Relaxed crystal structures

Ag2NiO2 (C2/m), relaxed in r2SCAN:
{"group": "C2/m", "cell": {"a": 4.984, "b": 2.917, "c": 8.286, "beta": 97.47}, "sites": [["Ag", "4i", 0.2964, 0, 0.3604], ["Ni", "2a", 0, 0, 0], ["O", "4i", 0.293, 0, 0.8771]]}

Ti2Pb2O (P-3m1), relaxed in r2SCAN:
{"group": "P-3m1", "cell": {"a": 3.25, "c": 10.881}, "sites": [["O", "1a", 0, 0, 0], ["Ti", "2d", "1/3", "2/3", 0.09], ["Pb", "2d", "2/3", "1/3", 0.3214]]}

Mg2Hf3 (P-3m1), relaxed in r2SCAN:
{"group": "P-3m1", "cell": {"a": 3.175, "c": 12.906}, "sites": [["Hf", "1a", 0, 0, 0], ["Hf", "2d", "1/3", "2/3", 0.1939], ["Mg", "2d", "2/3", "1/3", 0.398]]}

Ag2PtO2 (P-3m1), relaxed in r2SCAN:
{"group": "P-3m1", "cell": {"a": 3.151, "c": 8.677}, "sites": [["Pt", "1a", 0, 0, 0], ["O", "2d", "1/3", "2/3", 0.113], ["Ag", "2d", "1/3", "2/3", 0.3791]]}

Zn (P-3m1), relaxed in PBEsol:
{"group": "P-3m1", "cell": {"a": 2.639, "c": 11.744}, "sites": [["Zn", "1a", 0, 0, 0], ["Zn", "2d", "1/3", "2/3", 0.2012], ["Zn", "2d", "2/3", "1/3", 0.4009]]}

OsZn4 (P-3m1), relaxed in PBEsol:
{"group": "P-3m1", "cell": {"a": 2.741, "c": 10.626}, "sites": [["Os", "1a", 0, 0, 0], ["Zn", "2d", "1/3", "2/3", 0.1996], ["Zn", "2d", "2/3", "1/3", 0.4004]]}

Zn4Al (P-3m1), relaxed in PBEsol:
{"group": "P-3m1", "cell": {"a": 2.744, "c": 11.105}, "sites": [["Al", "1a", 0, 0, 0], ["Zn", "2d", "1/3", "2/3", 0.2061], ["Zn", "2d", "2/3", "1/3", 0.4027]]}

CuZn4 (P-3m1), relaxed in r2SCAN:
{"group": "P-3m1", "cell": {"a": 2.701, "c": 10.612}, "sites": [["Cu", "1a", 0, 0, 0], ["Zn", "2d", "1/3", "2/3", 0.191], ["Zn", "2d", "2/3", "1/3", 0.3974]]}

CoAu2O2 (P-3m1), relaxed in r2SCAN:
{"group": "P-3m1", "cell": {"a": 2.841, "c": 8.797}, "sites": [["Co", "1a", 0, 0, 0], ["O", "2d", "1/3", "2/3", 0.1079], ["Au", "2d", "1/3", "2/3", 0.3638]]}

CaAl2Si2 (P-3m1), relaxed in PBEsol:
{"group": "P-3m1", "cell": {"a": 4.128, "c": 6.983}, "sites": [["Ca", "1a", 0, 0, 0], ["Al", "2d", "1/3", "2/3", 0.6311], ["Si", "2d", "1/3", "2/3", 0.2606]]}
